Relaxed crystal structures

TiCo4Ge3 (P4/mmm), relaxed in r2SCAN:
{"group": "P4/mmm", "cell": {"a": 4.113, "c": 5.75}, "sites": [["Ti", "1a", 0, 0, 0], ["Ge", "1b", 0, 0, 0.5], ["Ge", "1c", 0.5, 0.5, 0], ["Ge", "1d", 0.5, 0.5, 0.5], ["Co", "4i", 0, 0.5, 0.253]]}

ZrTi2Co3 (P4/mmm), relaxed in r2SCAN:
{"group": "P4/mmm", "cell": {"a": 3.047, "c": 9.266}, "sites": [["Zr", "1a", 0, 0, 0], ["Ti", "2g", 0, 0, 0.3403], ["Co", "1d", 0.5, 0.5, 0.5], ["Co", "2h", 0.5, 0.5, 0.1892]]}
